Relaxed point defects in Al2HfO5 (Cmcm)

Each is one defect in a periodic cell, named by the atoms that it adds and removes. Nearby atoms may have rearranged, and its site needn't be the most stable one. Unless it was free, the lattice is the bulk crystal's, which may come from another functional.

Mg in place of one Al atom (Al19Hf10MgO50, charge -1), loosely relaxed in r2SCAN:
80
Lattice="0 -9.5151 0 0 0 10.2164 -9.086 -4.7576 0" pbc="T T T"
Al -3.642 -8.228 0.396
Al -5.444 -3.47 0.395
Al -7.251 -8.193 0.531
Mg 0.001 -8.205 0.537
Al -1.835 -3.435 0.53
O -5.385 -7.688 0.644
O 0 -3.007 0.584
O -3.701 -2.929 0.646
O -7.139 -12.382 0.696
O -1.946 -7.625 0.695
O -3.68 -9.888 1.132
O -5.406 -5.13 1.131
O 0 -0.504 1.117
O -7.247 -9.88 1.2
O -1.839 -5.123 1.199
O -7.256 -7.389 2.429
O -1.83 -2.631 2.428
Hf 0.001 -1.821 2.505
Hf -7.256 -11.308 2.593
Hf -3.626 -11.282 2.557
Hf -1.833 -6.55 2.593
Hf -5.46 -6.525 2.555
O -0.002 -7.354 2.668
O -5.423 -12.106 2.769
O -3.665 -7.349 2.766
O -3.591 -9.894 3.95
O -5.494 -5.138 3.95
O 0 -0.392 3.896
O -7.27 -9.903 3.991
O -1.817 -5.145 3.99
O 0 -2.966 4.445
O -7.266 -12.475 4.498
O -5.527 -7.701 4.492
O -1.819 -7.718 4.498
O -3.559 -2.943 4.492
Al -3.655 -8.183 4.579
Al 0 -8.193 4.585
Al -5.432 -3.426 4.581
Al -7.292 -8.248 4.693
Al -1.794 -3.49 4.692
Al 0.001 -1.264 5.519
Al -7.279 -10.854 5.634
Al -3.6 -10.817 5.598
Al -5.486 -6.059 5.598
Al -1.809 -6.095 5.632
O -5.421 -11.316 5.716
O -3.665 -6.559 5.717
O -0.001 -6.558 5.721
O -7.324 -6.571 5.777
O -1.762 -1.813 5.776
O -3.655 -9.123 6.229
O 0 -9.123 6.207
O -5.429 -4.367 6.231
O -7.293 -9.15 6.307
O -1.794 -4.392 6.307
O -7.263 -11.676 7.533
O -1.822 -6.918 7.536
Hf -3.643 -7.713 7.608
O -5.469 -6.88 7.606
Hf -5.444 -2.954 7.608
O -3.617 -2.122 7.603
Hf -9.085 -12.513 7.663
Hf -7.27 -7.744 7.702
Hf -1.817 -2.986 7.702
O -0.001 -2.189 7.817
O -0.002 -9.194 8.957
O -3.626 -9.134 9.015
O -5.461 -4.377 9.014
O -7.196 -9.13 9.101
O -1.89 -4.372 9.101
O -5.451 -11.308 9.485
O -3.636 -6.55 9.484
O 0 -6.496 9.506
O -7.221 -6.577 9.6
O -1.865 -1.82 9.601
Al -3.654 -10.811 9.715
Al -5.432 -6.053 9.715
Al 0 -1.324 9.69
Al -7.27 -10.798 9.796
Al -1.817 -6.04 9.794

Mg in place of one Al atom (Al19Hf10MgO50, charge +1), loosely relaxed in r2SCAN:
80
Lattice="0 -9.5151 0 0 0 10.2164 -9.086 -4.7576 0" pbc="T T T"
Al -7.367 -8.265 0.433
Al -5.379 -3.477 0.396
Al -3.891 -8.261 0.532
Al -1.857 -3.485 0.518
Mg -8.95 -12.978 0.598
O -5.586 -7.663 0.599
O -7.088 -12.42 0.687
O -0.062 -3.011 0.723
O -3.624 -2.951 0.753
O -7.229 -9.904 1.113
O -5.48 -5.153 1.084
O -1.771 -5.203 1.115
O -3.586 -9.884 1.219
O -0.17 -0.476 1.236
O -3.549 -7.346 2.196
O -0.112 -7.302 2.442
Hf -7.287 -11.305 2.516
Hf -5.415 -6.54 2.51
Hf -3.619 -11.262 2.68
O -7.251 -7.33 2.668
Hf -1.852 -6.395 2.676
O -1.828 -2.653 2.729
Hf -0.016 -1.793 2.675
O -5.442 -12.043 2.789
O -7.318 -9.849 3.885
O -5.365 -5.086 3.858
O -9.074 -5.121 4.026
O -3.622 -9.854 4.058
O -1.877 -5.087 4.074
O -7.362 -12.43 4.421
O -5.335 -7.673 4.369
O -1.86 -7.643 4.536
Al -7.215 -8.162 4.567
O -9.048 -7.679 4.567
Al -5.479 -3.374 4.558
O -3.644 -2.898 4.572
Al -0.036 -8.21 4.702
Al -1.819 -3.365 4.674
Al -3.619 -8.228 4.815
Al -7.3 -10.756 5.48
Al -5.405 -5.97 5.458
Al -3.658 -10.822 5.7
O -7.123 -6.559 5.744
Al -9.042 -6.059 5.686
O -9.07 -11.285 5.818
O -5.549 -11.3 5.751
Al -1.854 -5.995 5.758
O -1.805 -1.735 5.753
O -3.707 -6.556 5.865
O -7.178 -9.109 6.208
O -5.509 -4.339 6.187
O -9.08 -13.857 6.317
O -1.821 -4.29 6.307
O -3.637 -9.122 6.391
O -9.034 -6.911 7.481
O -3.66 -2.109 7.515
Hf -7.227 -7.752 7.63
O -1.835 -6.659 7.582
Hf -5.467 -2.968 7.616
Hf -1.815 -2.857 7.634
Hf -0.058 -7.674 7.687
Hf -3.585 -7.733 7.808
O -7.285 -11.704 7.9
O -5.408 -6.936 8.053
O -8.897 -14.053 9.026
O -7.349 -9.153 9.024
O -5.397 -4.413 9.01
O -3.877 -9.177 9.135
O -1.232 -8.783 9.065
O -1.879 -4.267 9.06
O -5.358 -11.37 9.551
O -7.436 -6.588 9.601
O -0.043 -6.559 9.617
Al -1.715 -5.917 9.567
O -1.846 -1.823 9.584
Al -7.231 -10.869 9.686
Al -5.681 -6.06 9.691
Al -3.635 -10.804 9.816
O -3.222 -6.861 9.764
Al -0.087 -1.379 9.916

Mg in place of one Al atom (Al19Hf10MgO50, charge +3), loosely relaxed in r2SCAN:
80
Lattice="0 -9.5151 0 0 0 10.2164 -9.086 -4.7576 0" pbc="T T T"
Al -7.355 -8.271 0.424
Al -5.355 -3.505 0.4
O -5.579 -7.699 0.603
Al -1.845 -3.532 0.562
Mg -8.872 -12.97 0.726
O -7.03 -12.396 0.657
Al -3.893 -8.16 0.742
O -0.027 -3.064 0.686
O -3.659 -2.966 0.79
O -7.235 -9.916 1.095
O -3.641 -9.848 1.148
O -1.782 -5.279 1.11
O -5.464 -5.163 1.084
O -0.071 -0.513 1.054
O -3.557 -7.317 2.299
Hf -7.243 -11.267 2.532
O -0.069 -7.322 2.531
Hf -5.459 -6.484 2.543
O -1.82 -2.656 2.594
Hf -0.018 -1.777 2.563
Hf -3.599 -11.25 2.687
O -7.259 -7.309 2.664
Hf -1.814 -6.384 2.717
O -5.417 -12.016 2.816
O -7.294 -9.813 3.871
O -5.393 -5.05 3.876
O -0.021 -0.327 3.93
O -3.578 -9.831 4.049
O -1.849 -5.052 4.07
O -7.33 -12.392 4.429
O -5.363 -7.625 4.413
O -9.064 -7.638 4.51
Al -9.084 -12.939 4.624
Al -7.246 -8.134 4.563
O -1.859 -7.609 4.576
Al -5.461 -3.341 4.572
O -3.592 -2.863 4.561
Al -1.783 -3.348 4.702
Al -3.641 -8.209 4.78
Al -7.263 -10.721 5.456
Al -5.454 -5.947 5.469
Al -9.047 -5.998 5.565
Al -3.624 -10.803 5.712
Al -1.824 -5.986 5.731
O -9.04 -11.262 5.827
O -5.527 -11.278 5.759
O -7.197 -6.532 5.77
O -1.748 -1.721 5.795
O -3.708 -6.51 5.887
O -7.221 -9.085 6.199
O -5.499 -4.322 6.194
O -8.983 -13.837 6.272
O -1.763 -4.304 6.31
O -3.717 -9.086 6.382
O -3.627 -2.12 7.475
Hf -7.269 -7.749 7.642
Hf -0.006 -7.629 7.606
O -1.817 -6.711 7.589
Hf -5.43 -2.961 7.611
Hf -3.609 -7.626 7.687
Hf -1.819 -2.919 7.674
O -9.071 -6.909 7.788
O -7.268 -11.74 7.971
O -5.43 -6.967 8.038
O -0.672 -9.355 8.791
O -3.071 -9.324 8.932
O -7.333 -9.174 9.014
O -5.344 -4.399 9.01
O -1.934 -4.347 9.077
O -5.283 -11.261 9.493
O -1.799 -8.835 9.519
O -0.141 -6.758 9.611
O -7.386 -6.543 9.595
Al -1.769 -5.987 9.59
Al -7.156 -10.867 9.689
O -3.355 -6.899 9.748
Al -5.633 -6.066 9.688
O -1.875 -1.958 9.664
Al -0.095 -1.488 9.743
Al -3.57 -10.914 9.892

Mg in place of one Al atom (Al19Hf10MgO50, atomic moments summing to 0.9 μB), loosely relaxed in r2SCAN:
80
Lattice="0 -9.5151 0 0 0 10.2164 -9.086 -4.7576 0" pbc="T T T"
Al -3.644 -8.239 0.394
Al -5.442 -3.482 0.391
Al -7.241 -8.196 0.546
Al -1.845 -3.438 0.546
O -5.379 -7.697 0.646
O 0 -3.015 0.594
O -3.709 -2.938 0.646
O -7.136 -12.383 0.702
Mg 0.001 -8.146 0.652
O -1.948 -7.627 0.7
O 0 -0.483 1.032
O -3.68 -9.893 1.131
O -5.405 -5.136 1.129
O -7.247 -9.887 1.207
O -1.838 -5.13 1.204
O -7.266 -7.366 2.395
O -1.821 -2.612 2.395
Hf -0.002 -1.793 2.487
Hf -7.24 -11.299 2.611
Hf -3.623 -11.282 2.557
Hf -5.458 -6.524 2.555
Hf -1.848 -6.541 2.609
O -0.002 -7.353 2.685
O -5.421 -12.105 2.786
O -3.664 -7.349 2.782
O -3.578 -9.894 3.949
O -5.507 -5.136 3.948
O 0.001 -0.363 3.907
O -7.273 -9.895 3.997
O -1.815 -5.137 3.997
O 0.001 -2.941 4.402
O -7.271 -12.467 4.515
O -5.543 -7.701 4.488
O -1.817 -7.708 4.515
O -3.542 -2.944 4.489
Al -3.663 -8.184 4.577
Al -0.001 -8.163 4.56
Al -5.423 -3.426 4.577
Al -7.299 -8.242 4.7
Al -1.786 -3.484 4.699
Al 0 -1.262 5.51
Al -7.246 -10.846 5.634
Al -3.59 -10.818 5.596
Al -5.496 -6.06 5.595
Al -1.841 -6.087 5.633
O -5.406 -11.316 5.708
O -3.681 -6.557 5.71
O -0.002 -6.554 5.733
O -7.343 -6.572 5.788
O -1.742 -1.814 5.787
O -3.657 -9.125 6.227
O -5.431 -4.369 6.227
O -7.308 -9.148 6.307
O -0.002 -9.135 6.276
O -1.778 -4.39 6.306
O -7.246 -11.644 7.503
O -1.839 -6.885 7.51
Hf -3.648 -7.718 7.603
Hf 0 -7.638 7.602
O -5.473 -6.893 7.603
Hf -5.438 -2.96 7.602
O -3.613 -2.135 7.597
Hf -7.268 -7.755 7.708
Hf -1.818 -2.997 7.708
O 0.001 -2.189 7.867
O 0.001 -9.265 8.87
O -3.613 -9.14 9.01
O -5.476 -4.382 9.009
O -7.217 -9.146 9.112
O -1.869 -4.387 9.111
O -9.084 -11.332 9.487
O -5.446 -11.311 9.48
O -3.64 -6.553 9.481
O -7.218 -6.593 9.603
O -1.869 -1.835 9.602
Al -3.652 -10.815 9.718
Al -5.434 -6.059 9.715
Al 0 -1.427 9.681
Al -7.23 -10.804 9.814
Al -1.855 -6.047 9.811

Mg in place of one Al atom (Al19Hf10MgO50, charge +2, atomic moments summing to 0.9 μB), loosely relaxed in r2SCAN:
80
Lattice="0 -9.5151 0 0 0 10.2164 -9.086 -4.7576 0" pbc="T T T"
Al -7.361 -8.276 0.432
Al -5.377 -3.479 0.385
Al -3.878 -8.259 0.539
O -5.58 -7.662 0.573
Al -1.867 -3.484 0.592
Mg -8.923 -12.964 0.709
O -7.084 -12.421 0.681
O -3.642 -2.951 0.747
O -0.052 -3.034 0.736
O -7.226 -9.914 1.101
O -5.495 -5.15 1.073
O -1.753 -5.213 1.142
O -3.6 -9.883 1.22
O -0.137 -0.478 1.218
O -3.549 -7.339 2.196
Hf -7.271 -11.288 2.528
O -0.102 -7.302 2.495
Hf -5.411 -6.533 2.501
O -1.831 -2.663 2.635
Hf -3.618 -11.254 2.688
O -7.247 -7.333 2.661
Hf -1.859 -6.397 2.702
Hf -0.014 -1.804 2.68
O -5.439 -12.033 2.799
O -5.366 -5.08 3.843
O -7.304 -9.836 3.875
O -9.083 -5.119 4.022
O -3.608 -9.848 4.064
O -1.892 -5.075 4.076
O -7.354 -12.422 4.422
O -5.338 -7.667 4.363
O -9.059 -7.68 4.549
Al -7.211 -8.152 4.558
O -1.865 -7.629 4.552
Al -5.469 -3.369 4.552
O -3.625 -2.893 4.562
Al -0.032 -8.202 4.667
Al -1.818 -3.369 4.7
Al -3.629 -8.225 4.823
Al -5.417 -5.964 5.438
Al -7.274 -10.745 5.459
O -5.538 -11.294 5.748
Al -3.643 -10.817 5.707
O -7.136 -6.553 5.742
Al -9.049 -6.052 5.682
Al -1.877 -5.99 5.746
O -9.053 -11.261 5.811
O -1.794 -1.732 5.765
O -3.727 -6.548 5.877
O -7.174 -9.104 6.196
O -5.508 -4.336 6.176
O -0.002 -9.081 6.313
O -1.814 -4.295 6.317
O -3.635 -9.113 6.4
O -9.036 -6.905 7.491
O -1.834 -6.666 7.541
O -3.649 -2.125 7.501
Hf -7.234 -7.759 7.62
Hf -0.039 -7.601 7.612
Hf -5.459 -2.967 7.601
Hf -1.81 -2.877 7.652
Hf -3.597 -7.701 7.795
O -7.28 -11.698 7.909
O -5.422 -6.943 8.083
O -9.084 -14.103 8.956
O -7.371 -9.16 9.019
O -5.427 -4.405 8.999
O -3.801 -9.196 9.111
O -1.258 -8.784 9.117
O -1.875 -4.262 9.099
O -5.355 -11.355 9.532
O -7.46 -6.574 9.589
O -0.069 -6.645 9.61
Al -1.695 -5.902 9.615
O -1.847 -1.813 9.597
Al -7.205 -10.873 9.682
Al -5.741 -6.041 9.688
Al -3.636 -10.824 9.838
O -3.114 -6.937 9.767
Al -0.097 -1.452 9.953
